Relaxed surfaces of La2Se3O9 (Pnma)

Miller indices refer to the conventional cell with roughly a = 8.4 Å, b = 14.2 Å, c = 7.1 Å. A slab's termination, or an adsorbate's site, needn't be the most stable one. Unless it was free, the lattice is the bulk crystal's, which may come from another functional.

A (011) slab (16 La, 72 O and 24 Se atoms), relaxed in r2SCAN:
112
Lattice="8.4763 0 0 0 15.9901 0 0 0 29.1701" pbc="T T F"
O 1.751 4.402 8.201
O 2.488 12.397 8.201
O 7.591 4.28 8.412
O 5.124 12.275 8.412
Se 0.479 3.315 8.486
Se 3.759 11.31 8.486
O 4.857 4.063 9.205
O 7.857 12.058 9.205
Se 4.608 2.403 9.478
Se 8.107 10.398 9.478
La 2.803 5.215 10.085
La 1.436 13.21 10.085
Se 8.072 0.066 10.229
O 0.54 3.19 10.232
Se 4.642 8.061 10.229
O 3.698 11.185 10.232
O 5.093 6.421 10.308
O 2.954 7.838 10.271
O 7.621 14.416 10.308
O 1.284 15.833 10.271
O 3.198 2.617 10.401
O 1.04 10.613 10.401
O 5.874 2.145 10.596
O 6.84 10.14 10.596
La 6.851 4.688 10.687
La 5.864 12.683 10.687
O 0.543 6.095 10.823
O 3.695 14.09 10.823
O 7.925 0.611 11.841
O 4.789 8.607 11.841
O 3.725 0.502 12.069
La 1.646 1.918 12.123
O 0.513 8.497 12.069
La 2.592 9.913 12.123
O 5.122 4.144 12.412
O 2.491 4.499 12.402
Se 0.413 6.823 12.368
O 7.593 12.139 12.412
O 1.747 12.494 12.402
Se 3.826 14.818 12.368
O 7.204 6.729 12.553
O 5.511 14.724 12.553
O 7.816 3.348 12.658
O 4.898 11.343 12.658
La 5.9 1.46 13.002
La 6.814 9.455 13.002
Se 3.823 4.321 13.464
Se 0.415 12.316 13.464
O 3.639 2.671 13.89
O 0.6 10.666 13.89
O 1.701 0.327 14.14
O 2.537 8.322 14.14
Se 8.073 3.858 14.285
Se 4.641 11.853 14.285
O 7.507 0.466 14.62
O 0.969 2.914 14.55
O 5.207 8.461 14.62
O 3.269 10.909 14.55
Se 3.835 7.517 14.885
Se 0.403 15.512 14.885
O 6.775 3.052 15.03
O 5.939 11.047 15.03
O 4.838 0.708 15.28
O 7.877 8.703 15.28
Se 8.061 7.054 15.707
Se 4.653 15.049 15.707
La 2.576 1.919 16.168
La 1.662 9.914 16.168
O 0.66 0.032 16.512
O 3.578 8.027 16.512
O 2.965 4.645 16.618
O 1.273 12.64 16.618
Se 4.651 4.551 16.802
O 6.729 6.876 16.768
O 0.884 7.231 16.758
Se 8.064 12.546 16.802
O 5.985 14.871 16.768
O 3.354 15.226 16.758
La 6.831 1.462 17.047
La 5.884 9.457 17.047
O 4.751 2.878 17.101
O 7.963 10.873 17.101
O 0.551 2.768 17.329
O 3.687 10.763 17.329
O 4.782 5.28 18.347
O 7.933 13.275 18.347
La 2.612 6.687 18.483
La 1.626 14.682 18.483
O 2.602 1.235 18.574
O 1.636 9.23 18.574
O 5.278 0.762 18.769
O 7.436 8.757 18.769
O 7.936 0.19 18.938
Se 0.404 3.314 18.941
O 7.192 3.537 18.899
O 0.855 4.953 18.862
O 4.778 8.185 18.938
Se 3.834 11.309 18.941
O 5.522 11.532 18.899
O 3.383 12.948 18.862
La 7.041 6.16 19.085
La 5.674 14.155 19.085
Se 3.869 0.977 19.692
Se 0.369 8.972 19.692
O 0.619 7.312 19.965
O 3.619 15.307 19.965
Se 7.998 0.064 20.684
Se 4.717 8.059 20.684
O 3.353 7.095 20.758
O 0.886 15.09 20.758
O 5.989 6.972 20.969
O 6.726 14.967 20.969

A (001) slab (16 La, 72 O and 24 Se atoms), relaxed in r2SCAN with the first 44 atoms held:
112
Lattice="8.4763 0 0 0 14.3273 0 0 0 29.3572" pbc="T T F"
O 4.87 0.577 12.188
O 4.87 6.586 12.188
Se 0.405 1.784 12.407
Se 0.405 5.38 12.407
La 2.554 8.08 12.416
La 2.554 13.411 12.416
O 4.723 9.395 12.82
O 4.723 12.096 12.82
O 0.485 9.395 12.987
O 0.485 12.096 12.987
Se 4.643 1.784 13.401
Se 4.643 5.38 13.401
La 6.792 8.08 13.391
La 6.792 13.411 13.391
O 0.632 0.577 13.62
O 0.632 6.586 13.62
Se 0.362 10.745 14.025
O 3.264 1.074 14.061
O 3.264 6.089 14.061
O 7.15 10.745 14.195
O 5.937 1.395 14.437
O 5.937 5.768 14.437
O 2.539 8.559 14.92
O 2.539 12.932 14.92
O 1.326 3.582 15.163
Se 8.114 3.582 15.332
O 5.212 8.238 15.296
O 5.212 13.253 15.296
O 7.845 7.741 15.738
O 7.845 13.75 15.738
La 1.684 0.916 15.966
La 1.684 6.248 15.966
Se 3.833 8.947 15.957
Se 3.833 12.544 15.957
O 7.992 2.231 16.37
O 7.992 4.932 16.37
O 3.753 2.231 16.537
O 3.753 4.932 16.537
La 5.923 0.916 16.941
La 5.923 6.248 16.941
Se 8.071 8.947 16.951
Se 8.071 12.544 16.951
O 3.606 7.741 17.17
O 3.606 13.75 17.17
O 2.455 7.75 7.724
O 2.455 13.741 7.724
Se 7.999 3.582 7.782
O 5.093 7.794 8.038
O 5.093 13.697 8.038
O 1.189 3.582 8.153
Se 3.698 8.555 8.558
Se 3.698 12.936 8.558
O 7.573 2.226 8.705
O 7.573 4.938 8.705
O 7.808 7.51 8.808
O 7.808 13.981 8.808
La 1.432 1.01 9.038
La 1.432 6.154 9.038
O 3.675 2.213 9.199
O 3.675 4.951 9.199
La 5.799 0.863 9.823
La 5.799 6.301 9.823
Se 8.039 8.865 9.815
Se 8.039 12.626 9.815
O 3.592 7.732 10.099
O 3.592 13.759 10.099
Se 3.752 3.582 10.23
O 5.414 3.582 10.549
O 0.98 8.267 10.535
O 0.98 13.224 10.535
O 6.766 8.592 10.919
O 6.766 12.899 10.919
O 1.742 1.446 11.4
O 1.742 5.718 11.4
O 7.576 1.1 11.61
O 7.576 6.063 11.61
O 2.878 10.745 11.677
Se 4.567 10.745 11.775
Se 3.909 3.582 17.583
O 5.599 3.582 17.68
O 0.9 8.264 17.747
O 0.9 13.227 17.747
O 6.734 8.61 17.957
O 6.734 12.881 17.957
O 1.71 1.428 18.438
O 1.71 5.736 18.438
O 7.497 1.104 18.823
O 7.497 6.06 18.823
O 3.062 10.745 18.809
Se 4.724 10.745 19.127
O 4.884 0.568 19.258
O 4.884 6.596 19.258
Se 0.437 1.702 19.543
Se 0.437 5.462 19.543
La 2.677 8.027 19.534
La 2.677 13.464 19.534
O 4.802 9.376 20.158
O 4.802 12.115 20.158
La 7.045 8.173 20.319
La 7.045 13.317 20.319
O 0.669 0.346 20.55
O 0.669 6.817 20.55
O 0.904 9.389 20.653
O 0.904 12.102 20.653
Se 4.778 1.391 20.799
Se 4.778 5.772 20.799
O 7.287 10.745 21.204
O 3.383 0.631 21.319
O 3.383 6.533 21.319
O 6.022 0.586 21.633
O 6.022 6.578 21.633
Se 0.477 10.745 21.575
